Relaxed crystal structures

ZrRh2 (Pnma), relaxed in r2SCAN:
{"group": "Pnma", "cell": {"a": 5.492, "b": 4.304, "c": 8.16}, "sites": [["Zr", "4c", 0.1859, 0.25, 0.107], ["Rh", "4c", 0.0498, 0.25, 0.7733], ["Rh", "4c", 0.1705, 0.25, 0.4369]]}

ZrP2 (Pnma), relaxed in r2SCAN:
{"group": "Pnma", "cell": {"a": 6.516, "b": 3.526, "c": 8.794}, "sites": [["Zr", "4c", 0.2185, 0.25, 0.3377], ["P", "4c", 0.097, 0.25, 0.6455], ["P", "4c", 0.108, 0.25, 0.0394]]}

ZrPt2 (Pnma), relaxed in r2SCAN:
{"group": "Pnma", "cell": {"a": 5.725, "b": 4.141, "c": 8.674}, "sites": [["Zr", "4c", 0.1587, 0.25, 0.1058], ["Pt", "4c", 0.1211, 0.25, 0.7656], ["Pt", "4c", 0.148, 0.25, 0.4281]]}

ZrPdAu (Pnma), relaxed in r2SCAN:
{"group": "Pnma", "cell": {"a": 7.022, "b": 3.538, "c": 8.664}, "sites": [["Zr", "4c", 0.1222, 0.25, 0.2548], ["Pd", "4c", 0.124, 0.25, 0.5894], ["Au", "4c", 0.1291, 0.25, 0.9176]]}

ZrCuHg (Pnma), relaxed in r2SCAN:
{"group": "Pnma", "cell": {"a": 6.645, "b": 2.997, "c": 10.882}, "sites": [["Zr", "4c", 0.1289, 0.25, 0.2317], ["Cu", "4c", 0.086, 0.25, 0.5842], ["Hg", "4c", 0.1679, 0.25, 0.9365]]}

ZrAgHg (Pnma), relaxed in r2SCAN:
{"group": "Pnma", "cell": {"a": 6.22, "b": 3.221, "c": 12.08}, "sites": [["Zr", "4c", 0.1231, 0.25, 0.2489], ["Ag", "4c", 0.1238, 0.25, 0.5802], ["Hg", "4c", 0.1326, 0.25, 0.919]]}

ZrHgCd (Pnma), relaxed in r2SCAN:
{"group": "Pnma", "cell": {"a": 6.321, "b": 3.179, "c": 12.674}, "sites": [["Zr", "4c", 0.1228, 0.25, 0.252], ["Cd", "4c", 0.1316, 0.25, 0.5785], ["Hg", "4c", 0.1241, 0.25, 0.9122]]}

ZrAgCd (Pnma), relaxed in r2SCAN:
{"group": "Pnma", "cell": {"a": 6.116, "b": 3.17, "c": 12.438}, "sites": [["Zr", "4c", 0.1228, 0.25, 0.2471], ["Ag", "4c", 0.1217, 0.25, 0.5819], ["Cd", "4c", 0.1365, 0.25, 0.9253]]}

ZrPdHg (Pnma), relaxed in r2SCAN:
{"group": "Pnma", "cell": {"a": 6.593, "b": 3.908, "c": 8.8}, "sites": [["Zr", "4c", 0.1092, 0.25, 0.2621], ["Pd", "4c", 0.1237, 0.25, 0.5887], ["Hg", "4c", 0.1381, 0.25, 0.9237]]}

ZrAuCd (Pnma), relaxed in r2SCAN:
{"group": "Pnma", "cell": {"a": 6.377, "b": 3.213, "c": 11.809}, "sites": [["Zr", "4c", 0.1227, 0.25, 0.2579], ["Cd", "4c", 0.1499, 0.25, 0.5675], ["Au", "4c", 0.1148, 0.25, 0.9054]]}

ZrAgIn (Pnma), relaxed in r2SCAN:
{"group": "Pnma", "cell": {"a": 6.086, "b": 3.225, "c": 12.55}, "sites": [["Zr", "4c", 0.1156, 0.25, 0.2459], ["Ag", "4c", 0.1284, 0.25, 0.5822], ["In", "4c", 0.1473, 0.25, 0.9221]]}
